Relaxed structures from a DFT study of these cases:
- Sn on Ga's site near the interface of amorphous SiO2 on amorphous InGaZnO4 (model 2)
- Sn on Ga's site with added H near the interface of amorphous SiO2 on amorphous InGaZnO4 (model 2)

They can include metastable forms and reference structures, such as a clean host or a free molecule. Learned potentials proposed many of the starting structures, and made any amorphous part.

A periodic cell (Ga19In20O150Si35SnZn20, charge +1), relaxed in r2SCAN:
245
Lattice="11 0 0 0 11 0 0 0 26.7144" pbc="T T T"
In 8.394 5.762 0.084
O 3.525 9.034 0.149
In 10.981 9.011 0.054
Zn 9.012 1.135 0.216
O 6.975 1.431 0.161
O 7.243 3.93 0.541
Zn 10.716 3.49 0.598
O 6.715 6.892 0.744
O 6.777 9.46 0.906
Zn 5.873 0.144 0.957
O 9.723 10.522 0.985
Ga 2.535 10.492 1.079
Zn 2.66 7.541 1.226
O 9.727 7.787 1.294
Zn 2.344 2.539 1.674
O 3.956 6.225 1.691
O 4.205 0.045 1.788
O 9.545 2.384 1.801
O 1.435 9.155 1.808
O 1.012 4.064 1.996
O 1.589 0.835 2.117
O 9.075 5.304 2.094
Zn 10.708 6.516 2.319
In 8.477 9.207 2.254
Zn 10.539 0.7 2.428
In 7.891 3.414 2.581
In 5.721 6.647 2.582
O 1.476 6.802 2.935
O 3.49 3.29 2.966
In 2.836 5.223 3.178
O 6.594 1.99 3.377
Ga 4.542 10.247 3.449
O 7.46 7.624 3.465
O 8.932 10.793 3.542
O 6.753 5.054 3.637
Ga 1.6 8.555 3.626
O 3.505 8.748 3.719
O 6.341 10.165 3.737
In 0.067 3.58 3.769
Ga 8.493 5.968 3.825
Zn 4.796 2.375 3.985
Zn 1.904 0.748 4.133
O 0.21 1.629 4.3
Ga 7.348 0.633 4.414
O 9.161 4.04 4.4
O 4.425 6.244 4.42
O 10.056 6.721 4.43
O 3.807 0.611 4.481
O 0.88 9.983 4.6
Zn 10.096 0.101 5.14
O 1.544 4.612 5.089
Zn 6.857 8.664 5.103
Ga 5.737 5.135 5.31
Ga 3.695 7.706 5.448
O 1.758 7.756 5.537
O 8.618 1.314 5.641
O 4.585 3.63 5.579
O 5.018 8.994 5.963
Ga 2.79 3.645 6.149
In 0.233 6.305 6.105
O 8.267 9.527 6.125
O 6.162 0.87 6.192
O 6.622 6.692 6.161
In 9.066 3.209 6.395
O 7.064 4.195 6.377
Ga 1.052 9.451 6.447
In 4.256 0.035 6.488
O 2.508 1.821 6.508
O 10.993 10.971 6.931
O 3.934 6.713 7.047
Zn 6.174 2.616 7.074
O 9.538 5.27 7.142
Zn 7.864 0.338 7.275
Ga 7.709 5.728 7.341
O 2.653 9.835 7.251
Ga 0.908 1.459 7.441
O 10.909 2.994 7.43
O 10.824 8.309 7.448
Zn 5.553 7.745 7.497
Ga 8.994 8.767 7.591
O 2.848 4.165 7.915
O 8.066 2.234 8.104
O 1.024 6.1 8.184
Ga 2.921 5.998 8.365
O 8.149 7.322 8.381
O 4.355 0.511 8.576
Zn 10.947 4.515 8.639
Zn 3.315 2.404 8.668
O 5.367 2.862 8.783
O 8.346 10.07 8.798
O 7.154 5.128 9.12
O 5.382 8.694 9.094
O 1.641 1.453 9.163
Ga 0.612 7.823 9.222
In 3.487 9.647 9.167
O 2.523 7.733 9.568
Ga 8.546 2.712 9.79
O 4.148 5.821 9.818
Ga 8.683 6.151 9.851
Sn 5.503 4.389 10.031
O 0.503 9.595 10.028
Zn 9.809 10.552 10.008
O 9.488 4.381 10.155
O 10.281 7.097 10.242
O 9.864 1.497 10.275
In 7.008 8.932 10.329
In 5.147 1.204 10.401
Ga 0.6 2.013 10.543
O 3.974 3.009 10.78
O 1.026 3.812 10.863
O 7.217 2.284 11.053
O 3.519 10.65 11.061
Ga 3.688 7.117 11.169
O 7.854 7.109 11.204
O 6.118 10.629 11.333
O 8.718 9.747 11.53
Ga 2.688 3.948 11.68
In 1.565 10.154 11.735
Zn 10.558 4.696 11.935
O 5.873 4.778 11.935
O 5.293 7.891 11.911
O 0.959 1.144 12.107
O 2.963 5.716 12.258
In 9.659 7.971 12.257
O 2.699 8.316 12.27
In 7.661 0.467 12.396
Zn 6.952 3.41 12.797
O 10.785 6.33 12.848
In 4.384 9.665 12.811
In 6.704 6.479 12.852
Zn 1.468 7.075 13.198
O 0.312 9.092 13.294
O 2.646 3.398 13.421
O 6.209 1.82 13.494
O 8.134 4.787 13.525
O 10.371 3.496 13.632
O 9.025 0.769 13.81
O 2.455 10.514 13.796
In 0.966 2.118 13.918
O 8.188 7.635 13.858
O 5.605 10.475 14.232
In 3.492 5.083 14.278
O 5.292 6.246 14.457
Si 1.149 9.876 14.483
Si 9.206 4.142 14.596
Si 5.637 0.993 14.785
O 0.189 0.103 14.985
Si 9.542 0.041 15.127
O 2.193 6.526 15.073
O 4.186 1.56 15.248
O 8.96 9.566 15.349
O 8.28 3.081 15.41
Si 8.188 8.162 15.391
O 4.037 8.264 15.642
O 1.671 2.517 15.743
O 1.443 8.931 15.747
O 9.873 5.05 15.776
Si 5.311 7.265 15.756
O 6.622 8.167 15.836
O 6.635 1.171 16.062
Si 2.529 7.784 16.066
Si 3.192 2.434 16.16
O 3.905 4.008 16.166
O 9.238 0.874 16.466
Si 8.009 1.914 16.496
O 8.922 7.292 16.515
O 5.098 6.252 16.999
Si 9.414 5.878 17.102
Si 4.662 4.766 17.454
O 2.535 7.524 17.642
O 3.187 1.963 17.688
O 5.93 3.909 17.875
O 8.222 5.13 17.901
O 8.015 2.483 18.001
O 10.573 6.18 18.183
O 0.762 0.792 18.415
Si 7.416 3.879 18.529
O 3.629 4.835 18.663
Si 2.031 1.78 18.803
Si 2.578 7.926 19.214
O 1.407 3.196 19.269
O 9.877 9.781 19.259
O 2.992 9.464 19.465
Si 10.862 0.061 19.569
Si 10.862 6.555 19.743
O 1.138 7.536 19.808
O 2.902 1.088 19.984
O 3.659 7.049 20.014
O 7.39 3.899 20.136
Si 3.795 5.457 20.163
O 9.924 1.144 20.352
O 0.124 5.149 20.526
O 9.689 7.433 20.451
Si 2.562 10.611 20.539
Si 9.293 8.999 20.607
O 0.964 10.521 20.639
Si 1.261 3.996 20.671
O 5.258 5.232 20.728
O 2.653 4.749 21.047
O 7.699 9.058 20.96
Si 6.497 4.452 21.376
Si 9.388 0.599 21.793
O 0.99 2.865 21.793
O 9.82 9.989 21.839
O 7.766 0.546 21.894
O 3.191 10.479 21.992
O 5.883 3.24 22.248
Si 7.239 10.017 22.218
O 7.332 5.484 22.262
O 5.649 9.874 22.314
O 10.03 1.525 22.946
Si 4.404 10.607 23.025
Si 0.458 2.262 23.184
O 4.88 1.102 23.392
O 9.606 4.975 23.41
O 8.816 7.401 23.373
Si 8.254 5.879 23.525
Si 5.316 2.63 23.612
O 7.838 9.733 23.709
O 1.379 1.208 24.023
O 3.96 3.367 24.179
O 0.47 3.472 24.242
O 0.926 6.002 24.281
Si 8.866 8.668 24.38
O 3.899 9.915 24.386
Si 10.769 4.886 24.501
O 6.465 2.817 24.756
O 3.2 7.347 24.802
O 10.305 9.175 24.835
O 7.544 5.635 24.927
Si 2.046 6.367 25.39
Si 3.998 8.648 25.369
O 5.575 8.292 25.45
Si 1.201 1.251 25.646
Si 3.463 3.519 25.707
O 8.161 8.186 25.793
O 2.748 4.953 25.914
O 10.228 4.899 26.055
O 10.781 1.81 26.199
O 2.378 2.352 26.247
O 1.529 10.789 26.248
Si 6.364 2.895 26.375
Si 6.734 8.233 26.541
O 1.292 7.134 26.601
O 4.757 3.17 26.67

A periodic cell (Ga19In20O150Si35SnZn20, net moment 1 μB), relaxed in r2SCAN:
245
Lattice="11 0 0 0 11 0 0 0 26.7144" pbc="T T T"
O 6.971 1.433 0.143
In 8.402 5.778 0.102
O 3.511 9.027 0.141
In 10.975 9.004 0.054
Zn 9.008 1.125 0.217
O 7.237 3.937 0.534
Zn 10.705 3.483 0.607
O 6.708 6.903 0.738
O 6.777 9.475 0.899
Zn 5.885 0.168 0.999
O 9.723 10.511 0.981
Ga 2.527 10.49 1.083
Zn 2.648 7.536 1.231
O 9.708 7.763 1.268
Zn 2.331 2.532 1.695
O 3.951 6.221 1.682
O 4.2 0.035 1.784
O 9.521 2.369 1.778
O 1.42 9.151 1.799
O 1.001 4.048 1.998
O 1.587 0.827 2.119
O 9.068 5.294 2.095
Zn 10.691 6.52 2.339
In 8.471 9.197 2.256
Zn 10.53 0.701 2.437
In 7.882 3.407 2.58
In 5.711 6.646 2.582
O 3.514 3.299 2.936
O 1.472 6.802 2.92
In 2.834 5.221 3.181
O 6.582 1.966 3.345
Ga 4.535 10.237 3.449
O 7.457 7.617 3.459
O 8.923 10.787 3.535
O 6.739 5.046 3.633
Ga 1.592 8.554 3.626
O 3.497 8.739 3.703
O 6.337 10.155 3.724
In 0.067 3.593 3.793
Ga 8.48 5.955 3.833
Zn 4.793 2.369 3.98
Zn 1.894 0.758 4.164
O 0.184 1.623 4.272
Ga 7.336 0.626 4.414
O 9.142 4.038 4.394
O 4.419 6.242 4.417
O 10.052 6.716 4.414
O 3.807 0.608 4.47
O 0.87 9.985 4.596
Zn 10.078 0.093 5.142
O 1.553 4.615 5.078
Zn 6.852 8.656 5.104
Ga 5.728 5.133 5.313
Ga 3.687 7.704 5.447
O 1.753 7.756 5.523
O 8.608 1.318 5.632
O 4.58 3.619 5.573
O 5.01 8.993 5.951
Ga 2.785 3.629 6.145
In 0.226 6.308 6.106
O 8.268 9.528 6.111
O 6.157 0.87 6.179
O 6.617 6.696 6.157
O 2.464 1.804 6.445
In 9.053 3.213 6.396
O 7.051 4.199 6.381
Ga 1.041 9.452 6.445
In 4.247 0.038 6.485
O 10.979 10.97 6.931
O 3.931 6.705 7.043
Zn 6.158 2.616 7.075
O 9.528 5.277 7.137
O 2.646 9.828 7.239
Zn 7.856 0.346 7.274
Ga 7.7 5.734 7.348
Ga 0.898 1.462 7.434
O 10.903 3.001 7.417
O 10.82 8.303 7.441
Zn 5.542 7.75 7.498
Ga 8.99 8.773 7.584
O 2.846 4.149 7.909
O 8.065 2.237 8.103
O 1.027 6.098 8.185
Ga 2.923 5.985 8.365
O 8.143 7.333 8.386
O 4.33 0.526 8.566
Zn 10.944 4.516 8.635
Zn 3.312 2.418 8.713
O 5.377 2.859 8.794
O 8.347 10.081 8.788
O 7.161 5.133 9.129
O 5.379 8.716 9.087
O 1.629 1.462 9.154
Ga 0.617 7.821 9.221
In 3.471 9.654 9.163
O 2.527 7.728 9.572
Ga 8.549 2.724 9.787
O 4.151 5.82 9.816
Ga 8.689 6.159 9.852
Sn 5.509 4.39 10.043
O 0.524 9.601 10.014
Zn 9.826 10.549 9.984
O 9.495 4.387 10.156
O 10.287 7.104 10.249
O 9.855 1.495 10.283
In 7.011 8.937 10.324
In 5.149 1.191 10.402
Ga 0.593 2.015 10.544
O 3.957 3.009 10.771
O 1.018 3.811 10.874
O 7.237 2.298 11.067
O 3.522 10.66 11.061
Ga 3.684 7.127 11.161
O 7.86 7.112 11.213
O 6.132 10.625 11.359
O 8.743 9.753 11.519
Ga 2.684 3.956 11.68
In 1.569 10.155 11.738
Zn 10.556 4.704 11.935
O 5.292 7.886 11.909
O 5.846 4.776 11.966
O 0.952 1.144 12.11
O 2.951 5.729 12.254
In 9.663 7.976 12.258
O 2.703 8.327 12.278
In 7.717 0.497 12.353
Zn 6.938 3.407 12.807
In 4.407 9.678 12.795
O 10.781 6.331 12.864
In 6.703 6.484 12.853
Zn 1.468 7.083 13.192
O 0.316 9.095 13.312
O 2.649 3.41 13.426
O 6.236 1.797 13.505
O 8.123 4.786 13.549
O 10.367 3.493 13.641
O 9.024 0.764 13.835
O 2.455 10.532 13.805
In 0.974 2.123 13.915
O 8.186 7.643 13.871
In 3.51 5.102 14.26
O 5.569 10.46 14.279
O 5.302 6.266 14.476
Si 1.157 9.885 14.492
Si 9.204 4.136 14.603
Si 5.643 0.983 14.792
O 0.195 0.106 15.009
Si 9.549 0.038 15.145
O 2.204 6.534 15.077
O 4.201 1.589 15.247
O 8.283 3.079 15.431
Si 8.193 8.163 15.402
O 8.975 9.562 15.379
O 1.673 2.521 15.747
O 4.044 8.272 15.683
O 9.878 5.04 15.787
Si 5.32 7.278 15.777
O 1.454 8.942 15.763
O 6.633 8.176 15.869
O 6.633 1.163 16.08
Si 2.532 7.787 16.073
Si 3.198 2.451 16.152
O 3.904 4.027 16.171
O 9.239 0.868 16.488
Si 8.007 1.905 16.507
O 8.925 7.285 16.525
O 5.114 6.26 17.022
Si 9.417 5.871 17.105
Si 4.664 4.774 17.456
O 3.194 1.976 17.684
O 2.521 7.513 17.651
O 5.928 3.91 17.884
O 8.229 5.125 17.915
O 8.009 2.476 18.015
O 10.578 6.174 18.188
O 0.766 0.794 18.405
Si 7.415 3.876 18.534
O 3.632 4.838 18.669
Si 2.035 1.786 18.79
Si 2.573 7.923 19.218
O 9.883 9.779 19.249
O 1.406 3.197 19.265
O 2.988 9.462 19.464
Si 10.864 0.064 19.557
Si 10.861 6.551 19.746
O 1.135 7.535 19.823
O 2.904 1.091 19.971
O 3.654 7.051 20.024
O 7.386 3.9 20.143
Si 3.794 5.458 20.166
O 9.922 1.145 20.337
O 9.685 7.433 20.446
O 0.122 5.146 20.531
Si 2.562 10.617 20.532
Si 9.293 9 20.596
O 0.964 10.529 20.633
Si 1.26 3.992 20.67
O 5.255 5.239 20.739
O 7.698 9.062 20.945
O 2.651 4.747 21.049
Si 6.492 4.45 21.383
Si 9.386 0.602 21.779
O 0.991 2.855 21.786
O 9.819 9.992 21.826
O 7.763 0.548 21.874
O 3.193 10.492 21.983
O 5.871 3.231 22.241
Si 7.237 10.021 22.206
O 7.322 5.476 22.277
O 5.647 9.874 22.303
O 10.025 1.526 22.932
Si 4.404 10.604 23.023
Si 0.455 2.258 23.18
O 4.889 1.094 23.399
O 9.605 4.982 23.408
O 8.803 7.406 23.364
Si 8.252 5.882 23.533
Si 5.312 2.627 23.613
O 7.842 9.743 23.693
O 1.372 1.202 24.016
O 3.952 3.358 24.172
O 0.466 3.472 24.229
O 0.927 5.997 24.273
Si 8.861 8.673 24.374
O 3.886 9.902 24.371
Si 10.766 4.885 24.502
O 6.465 2.831 24.747
O 3.204 7.338 24.792
O 10.304 9.169 24.826
O 7.553 5.645 24.94
Si 2.045 6.363 25.385
O 5.571 8.302 25.444
Si 3.99 8.643 25.367
Si 1.197 1.247 25.644
Si 3.457 3.512 25.704
O 8.148 8.204 25.782
O 2.745 4.947 25.903
O 10.227 4.894 26.051
O 10.775 1.807 26.184
O 2.373 2.346 26.236
O 1.528 10.786 26.241
Si 6.365 2.9 26.369
Si 6.727 8.247 26.54
O 1.291 7.134 26.587
O 4.755 3.166 26.657

A periodic cell (Ga19In20O150Si35SnZn20, net moment 1 μB), relaxed in r2SCAN:
245
Lattice="11 0 0 0 11 0 0 0 26.7144" pbc="T T T"
O 6.955 1.437 0.141
In 8.391 5.783 0.104
O 3.497 9.036 0.134
In 10.963 9.01 0.052
Zn 8.99 1.128 0.214
O 7.22 3.945 0.534
Zn 10.687 3.485 0.605
O 6.702 6.914 0.739
O 6.764 9.484 0.9
Zn 5.871 0.176 1.007
O 9.709 10.515 0.98
Ga 2.513 10.497 1.078
Zn 2.635 7.545 1.229
O 9.694 7.768 1.265
Zn 2.309 2.542 1.695
O 3.939 6.233 1.681
O 4.184 0.041 1.784
O 9.498 2.374 1.772
O 1.407 9.157 1.795
O 0.979 4.056 1.995
O 1.568 0.834 2.111
O 9.052 5.301 2.095
Zn 10.677 6.526 2.34
In 8.459 9.201 2.257
Zn 10.508 0.71 2.435
In 7.862 3.415 2.58
In 5.699 6.663 2.582
O 3.5 3.313 2.923
O 1.458 6.811 2.92
In 2.822 5.232 3.183
O 6.558 1.974 3.338
O 7.443 7.629 3.465
Ga 4.513 10.248 3.453
O 8.902 10.792 3.537
O 6.72 5.06 3.631
Ga 1.577 8.563 3.625
O 3.479 8.749 3.705
O 6.314 10.161 3.729
In 0.048 3.607 3.794
Ga 8.463 5.964 3.834
Zn 4.769 2.383 3.978
Zn 1.871 0.762 4.153
O 0.166 1.634 4.261
Ga 7.31 0.636 4.415
O 9.121 4.048 4.39
O 4.405 6.261 4.415
O 10.038 6.725 4.412
O 3.781 0.622 4.467
O 0.853 9.994 4.592
Zn 10.059 0.115 5.139
O 1.53 4.625 5.07
Zn 6.83 8.671 5.115
Ga 5.707 5.153 5.314
Ga 3.666 7.712 5.454
O 1.737 7.769 5.525
O 8.585 1.333 5.624
O 4.545 3.643 5.565
O 4.98 9.003 5.965
In 0.208 6.328 6.111
O 8.227 9.557 6.141
O 6.128 0.886 6.163
Ga 2.754 3.639 6.15
O 6.607 6.72 6.158
In 9.017 3.227 6.392
O 7.032 4.223 6.371
Ga 1.026 9.467 6.445
In 4.215 0.061 6.487
O 2.444 1.81 6.457
O 10.957 10.981 6.92
Zn 6.107 2.642 7.046
O 3.911 6.687 7.041
O 9.51 5.292 7.132
Zn 7.823 0.363 7.275
O 2.623 9.843 7.254
Ga 0.872 1.468 7.439
O 10.858 2.995 7.417
Ga 7.683 5.756 7.351
O 10.804 8.322 7.441
Zn 5.515 7.74 7.496
Ga 8.988 8.809 7.6
O 2.699 4.162 7.91
O 8.013 2.245 8.091
O 1.009 6.136 8.193
Ga 2.919 5.976 8.385
O 8.148 7.361 8.401
O 4.336 0.512 8.571
Zn 10.962 4.523 8.608
Zn 3.256 2.46 8.736
O 5.219 2.961 8.677
O 8.336 10.098 8.82
O 7.157 5.159 9.122
O 5.363 8.67 9.103
O 1.581 1.472 9.169
Ga 0.602 7.835 9.224
In 3.486 9.65 9.165
O 2.523 7.734 9.578
Ga 8.49 2.788 9.761
O 4.161 5.77 9.832
Ga 8.694 6.161 9.844
O 0.441 9.608 10.032
Sn 5.572 4.323 10.101
O 9.505 4.403 10.138
Zn 9.744 10.6 10.088
O 9.761 1.552 10.336
O 10.297 7.088 10.274
In 7.024 8.92 10.284
In 5.175 1.227 10.355
Ga 0.528 2.017 10.558
O 6.946 2.715 10.84
O 3.957 2.98 10.781
O 1.014 3.795 10.904
Ga 3.695 7.104 11.144
O 3.523 10.647 11.073
O 7.857 7.09 11.22
O 6.184 10.677 11.27
O 8.705 9.689 11.594
Ga 2.694 3.944 11.672
In 1.551 10.142 11.709
Zn 10.553 4.706 11.926
O 5.284 7.913 11.931
O 0.929 1.124 12.11
O 5.722 4.834 12.071
O 2.922 5.724 12.246
In 9.684 7.937 12.265
O 2.678 8.301 12.267
In 7.518 0.063 12.754
Zn 6.934 3.439 12.758
In 4.339 9.651 12.806
O 10.779 6.305 12.909
In 6.706 6.501 12.862
Zn 1.49 7.023 13.19
O 0.314 9.117 13.298
O 2.706 3.393 13.424
O 6.283 1.838 13.511
O 10.376 3.47 13.637
O 8.139 4.775 13.553
O 2.493 10.506 13.815
O 9.014 0.692 13.904
In 1.006 2.137 13.895
O 8.175 7.684 13.892
In 3.614 5.092 14.203
O 5.727 10.507 14.154
O 5.348 6.301 14.508
Si 1.175 9.865 14.482
Si 9.221 4.118 14.602
Si 5.684 1.029 14.793
O 0.239 0.092 15.037
O 2.284 6.501 15.064
Si 9.604 0.008 15.215
O 4.22 1.533 15.252
Si 8.206 8.153 15.441
O 8.318 3.06 15.453
O 9.031 9.53 15.465
O 1.704 2.509 15.733
O 4.066 8.3 15.693
O 1.459 8.892 15.733
O 9.906 5.017 15.787
Si 5.343 7.304 15.808
O 6.645 8.223 15.91
O 6.67 1.145 16.081
Si 3.226 2.447 16.142
O 3.966 4.003 16.146
Si 2.558 7.763 16.06
O 9.28 0.857 16.541
Si 8.045 1.891 16.529
O 8.897 7.227 16.542
O 5.128 6.269 17.037
Si 9.448 5.834 17.113
Si 4.691 4.769 17.446
O 2.535 7.503 17.64
O 3.215 1.977 17.675
O 5.961 3.921 17.886
O 8.006 2.441 18.041
O 8.292 5.074 17.952
O 10.616 6.175 18.175
O 0.784 0.788 18.388
Si 7.436 3.852 18.558
O 3.642 4.821 18.645
Si 2.05 1.781 18.777
Si 2.59 7.917 19.206
O 9.892 9.777 19.232
O 1.414 3.189 19.255
Si 10.877 0.059 19.539
O 3.011 9.454 19.453
Si 10.882 6.551 19.738
O 1.155 7.536 19.819
O 2.919 1.084 19.956
O 3.671 7.038 20.003
Si 3.806 5.445 20.143
O 7.398 3.873 20.165
O 9.939 1.143 20.317
O 9.7 7.432 20.431
O 0.137 5.144 20.522
Si 2.575 10.61 20.517
Si 9.303 8.998 20.582
O 0.977 10.518 20.611
Si 1.271 3.986 20.66
O 5.27 5.225 20.709
O 7.708 9.059 20.933
O 2.665 4.737 21.03
Si 6.49 4.441 21.387
O 7.77 0.548 21.844
Si 9.393 0.603 21.758
O 1.001 2.854 21.779
O 9.83 9.994 21.808
O 3.199 10.492 21.972
O 5.852 3.232 22.244
Si 7.243 10.023 22.188
O 7.308 5.477 22.281
O 5.653 9.878 22.288
O 10.024 1.531 22.912
Si 4.408 10.602 23.015
Si 0.453 2.261 23.171
O 4.889 1.09 23.4
O 9.593 4.988 23.404
O 8.789 7.412 23.36
Si 8.24 5.889 23.534
Si 5.299 2.627 23.617
O 7.848 9.756 23.677
O 1.362 1.204 24.014
O 3.934 3.351 24.172
O 0.455 3.477 24.218
O 0.915 6.001 24.272
Si 8.854 8.68 24.369
O 3.884 9.896 24.357
Si 10.755 4.888 24.498
O 6.452 2.839 24.748
O 3.193 7.338 24.791
O 10.299 9.169 24.821
O 7.544 5.655 24.942
Si 2.033 6.366 25.384
O 5.56 8.303 25.444
Si 3.98 8.645 25.364
Si 1.181 1.25 25.641
Si 3.441 3.512 25.704
O 8.136 8.222 25.776
O 2.733 4.949 25.901
O 10.214 4.894 26.047
O 10.758 1.81 26.177
O 2.355 2.35 26.235
O 1.513 10.789 26.237
Si 6.35 2.905 26.371
Si 6.718 8.257 26.539
O 1.279 7.137 26.586
O 4.739 3.167 26.656

A periodic cell (Ga19In20O150Si35SnZn20, charge +1), relaxed in r2SCAN:
245
Lattice="11 0 0 0 11 0 0 0 26.7144" pbc="T T T"
In 10.97 9.013 0.05
In 8.385 5.763 0.084
O 3.513 9.039 0.141
Zn 8.996 1.136 0.213
O 6.961 1.433 0.159
O 7.227 3.935 0.541
Zn 10.701 3.489 0.595
O 6.711 6.899 0.742
O 6.767 9.466 0.903
Zn 5.86 0.148 0.962
O 9.712 10.524 0.981
Ga 2.522 10.496 1.075
Zn 2.648 7.547 1.224
O 9.715 7.788 1.287
Zn 2.325 2.547 1.674
O 3.947 6.234 1.69
O 4.191 0.048 1.788
O 9.524 2.386 1.792
O 1.423 9.158 1.803
O 0.994 4.07 1.989
O 1.575 0.839 2.109
O 9.064 5.31 2.091
Zn 10.7 6.522 2.315
In 8.468 9.21 2.252
Zn 10.523 0.707 2.424
In 7.876 3.421 2.581
In 5.711 6.661 2.579
O 1.466 6.809 2.935
O 3.474 3.299 2.96
In 2.827 5.232 3.18
O 6.574 1.997 3.37
O 7.45 7.636 3.467
Ga 4.525 10.256 3.452
O 8.915 10.796 3.541
O 6.739 5.066 3.633
Ga 1.59 8.563 3.624
O 3.493 8.755 3.72
O 6.323 10.17 3.74
In 0.053 3.595 3.768
Ga 8.481 5.977 3.822
Zn 4.779 2.386 3.984
Zn 1.888 0.757 4.128
O 0.194 1.639 4.285
Ga 7.328 0.64 4.412
O 9.145 4.051 4.393
O 4.416 6.261 4.418
O 10.047 6.73 4.425
O 3.789 0.623 4.478
O 0.871 9.993 4.597
Zn 10.081 0.119 5.134
O 1.524 4.622 5.081
Zn 6.839 8.676 5.112
Ga 5.722 5.154 5.309
Ga 3.68 7.713 5.454
O 1.749 7.769 5.537
O 8.6 1.328 5.63
O 4.555 3.652 5.573
O 4.993 9.004 5.977
In 0.222 6.324 6.105
O 8.233 9.556 6.146
O 6.137 0.886 6.177
Ga 2.764 3.65 6.151
O 6.617 6.716 6.159
In 9.035 3.224 6.386
O 7.051 4.221 6.365
Ga 1.045 9.467 6.445
In 4.228 0.059 6.494
O 2.485 1.822 6.507
O 10.975 10.98 6.919
Zn 6.123 2.645 7.042
O 3.921 6.694 7.045
O 9.529 5.288 7.133
Zn 7.836 0.359 7.272
Ga 7.7 5.752 7.341
O 2.636 9.849 7.269
Ga 0.886 1.465 7.442
O 10.865 2.986 7.432
O 10.817 8.328 7.446
Zn 5.532 7.736 7.495
Ga 9.001 8.805 7.595
O 2.698 4.175 7.911
O 8.021 2.244 8.087
O 1.014 6.144 8.195
Ga 2.925 5.985 8.383
O 8.161 7.355 8.39
O 4.357 0.5 8.586
Zn 10.978 4.524 8.607
Zn 3.259 2.455 8.708
O 5.216 2.962 8.666
O 8.352 10.09 8.82
O 7.159 5.158 9.111
O 5.378 8.652 9.11
O 1.593 1.465 9.175
Ga 0.605 7.839 9.224
In 3.51 9.641 9.173
O 2.529 7.741 9.581
Ga 8.494 2.787 9.755
O 4.159 5.768 9.834
Ga 8.695 6.162 9.839
O 0.446 9.611 10.036
Sn 5.576 4.322 10.083
O 9.506 4.404 10.133
Zn 9.749 10.601 10.094
O 9.768 1.554 10.333
O 10.295 7.095 10.268
In 7.039 8.927 10.276
In 5.173 1.235 10.363
Ga 0.536 2.017 10.554
O 6.943 2.71 10.822
O 3.966 2.976 10.779
O 1.02 3.796 10.89
O 3.541 10.623 11.088
Ga 3.698 7.092 11.154
O 7.849 7.095 11.205
O 6.217 10.698 11.225
O 8.704 9.685 11.59
Ga 2.699 3.936 11.669
In 1.557 10.142 11.708
Zn 10.552 4.694 11.924
O 5.277 7.916 11.94
O 5.741 4.835 12.036
O 0.937 1.124 12.103
O 2.929 5.711 12.251
In 9.678 7.932 12.263
O 2.667 8.285 12.266
In 7.506 0.062 12.744
Zn 6.933 3.437 12.749
In 4.308 9.617 12.849
O 10.775 6.299 12.894
In 6.704 6.495 12.855
Zn 1.482 7.009 13.194
O 0.303 9.114 13.277
O 2.696 3.38 13.415
O 6.258 1.837 13.481
O 8.143 4.773 13.523
O 10.375 3.47 13.624
O 2.48 10.492 13.809
O 9.008 0.699 13.873
In 0.992 2.128 13.896
O 8.171 7.673 13.874
O 5.721 10.508 14.127
In 3.58 5.073 14.227
O 5.329 6.272 14.485
Si 1.155 9.854 14.473
Si 9.216 4.122 14.588
Si 5.67 1.033 14.774
O 0.223 0.088 15.013
O 2.257 6.489 15.063
Si 9.586 0.012 15.192
O 4.204 1.524 15.238
O 8.304 3.063 15.425
Si 8.194 8.149 15.425
O 9.001 9.537 15.428
O 4.049 8.286 15.637
O 1.695 2.501 15.726
O 1.438 8.88 15.717
O 9.893 5.025 15.77
Si 5.324 7.286 15.78
O 6.626 8.205 15.872
O 6.664 1.149 16.052
Si 3.215 2.43 16.145
O 3.951 3.99 16.142
Si 2.545 7.758 16.051
O 9.27 0.864 16.514
Si 8.035 1.899 16.511
O 8.894 7.236 16.527
O 5.099 6.263 17.012
Si 9.439 5.839 17.104
Si 4.678 4.763 17.444
O 2.547 7.516 17.629
O 3.205 1.959 17.672
O 5.954 3.921 17.87
O 8.276 5.08 17.93
O 8 2.447 18.019
O 10.606 6.176 18.165
O 0.778 0.78 18.393
Si 7.428 3.855 18.546
O 3.633 4.816 18.643
Si 2.044 1.771 18.785
Si 2.592 7.916 19.203
O 9.887 9.773 19.238
O 1.414 3.183 19.255
Si 10.874 0.052 19.549
O 3.01 9.453 19.455
Si 10.878 6.547 19.731
O 1.154 7.527 19.802
O 2.917 1.078 19.962
O 3.674 7.033 19.994
Si 3.801 5.441 20.143
O 7.393 3.872 20.151
O 9.937 1.138 20.328
O 9.7 7.427 20.43
O 0.13 5.139 20.511
Si 2.574 10.604 20.524
Si 9.301 8.992 20.588
O 0.976 10.511 20.618
Si 1.266 3.984 20.657
O 5.264 5.215 20.706
O 7.707 9.05 20.943
O 2.658 4.738 21.03
Si 6.492 4.44 21.38
Si 9.393 0.595 21.769
O 0.997 2.856 21.782
O 9.829 9.985 21.816
O 7.771 0.54 21.862
O 3.197 10.483 21.979
O 5.867 3.234 22.25
Si 7.243 10.015 22.198
O 7.318 5.48 22.263
O 5.653 9.873 22.298
O 10.028 1.523 22.923
Si 4.409 10.6 23.017
Si 0.454 2.259 23.173
O 4.886 1.091 23.399
O 9.595 4.976 23.404
O 8.803 7.402 23.365
Si 8.243 5.881 23.523
Si 5.305 2.624 23.617
O 7.843 9.74 23.689
O 1.369 1.205 24.018
O 3.944 3.354 24.178
O 0.46 3.471 24.227
O 0.916 6 24.28
Si 8.86 8.67 24.371
O 3.892 9.901 24.369
Si 10.758 4.884 24.495
O 6.454 2.824 24.757
O 3.191 7.34 24.803
O 10.301 9.17 24.827
O 7.536 5.641 24.927
Si 2.034 6.364 25.39
O 5.566 8.292 25.448
Si 3.988 8.644 25.365
Si 1.186 1.25 25.642
Si 3.448 3.514 25.706
O 8.149 8.199 25.784
O 2.735 4.948 25.911
O 10.215 4.895 26.048
O 10.765 1.81 26.189
O 2.362 2.349 26.244
O 1.515 10.788 26.243
Si 6.351 2.897 26.376
Si 6.726 8.24 26.538
O 1.281 7.132 26.6
O 4.742 3.167 26.669
